Crystal record: Rb2IBrF2 (Cmcm)

This crystal was built from CsIF (I4/mmm; itself a constructed crystal) by replacing Cs by Rb, then replacing 50% of the I by Br in an ordered pattern.

Method
HSE06: hybrid DFT (VASP), gave the structure
r2SCAN: meta-GGA DFT (VASP), relaxed for itself
SevenNet-l3i5: machine-learned potential, relaxed for itself

Computing times, on virtual CPUs of a shared Intel Xeon server
Method | k-points | One run
HSE06 (VASP) | 2×2×2 | 4.7 min on 6 CPUs
r2SCAN (VASP) | 4×4×4 | 4.4 min on 6 CPUs
r2SCAN-L (VASP) | 4×4×4 | 4.2 min on 4 CPUs
HSEsol (VASP) | 2×3×2 | 2.2 min on 12 CPUs
SevenNet-l3i5 | n/a | under 1 s on 1 CPU
One run is the wall time to compute the 12-atom cell from scratch, at fixed geometry with those k-points, plus any analysis of its bands, orbitals and charges, which differs between methods. Semilocal runs correct the energies, forces and stresses of HSE06 (VASP) for a coarse k-mesh, and a single run's time leaves them out.

Spin-orbit coupling is left out of the properties listed below, though the crystal holds I. The formation energy's elemental references include the Br2 molecule and the I2 molecule. The HSE06 k-mesh is coarse, which can put its gap about 0.1 eV off.

Structure
{"space_group": "Cmcm (No. 63)", "abc_angstrom": [5.835, 20.72, 5.857], "angles": [90, 90, 90], "sites": [["F", "4c", 0, 0.0556, 0.25], ["F", "4c", 0, 0.431, 0.25], ["Br", "4c", 0, 0.1923, 0.25], ["I", "4c", 0, 0.3142, 0.25], ["Rb", "4c", 0, 0.0737, 0.75], ["Rb", "4c", 0, 0.5719, 0.25]]}

Properties
Band gap (eV): HSE06 gives 3.11, r2SCAN gives 2.19
Formation energy (eV/atom): HSE06 gives −1.888, r2SCAN gives −2.033, SevenNet-l3i5 gives −1.899
Volume per atom (Å³): HSE06 gives 29.51, r2SCAN gives 28.44, SevenNet-l3i5 gives 29.60
Bulk modulus (GPa): SevenNet-l3i5 gives 18
Harmonic-mean electron mass (m_e): r2SCAN gives 1.016

In HSE06 the gap is indirect; the valence edge is mainly I p and Br p; the conduction edge is mainly I p and Br p.

Stability
At 0 K, SevenNet-l3i5 finds no imaginary vibration in a supercell of 48 atoms. Its HSE06 energy of mixing from RbIF and RbBrF in the I4/mmm structure is −19 meV/atom.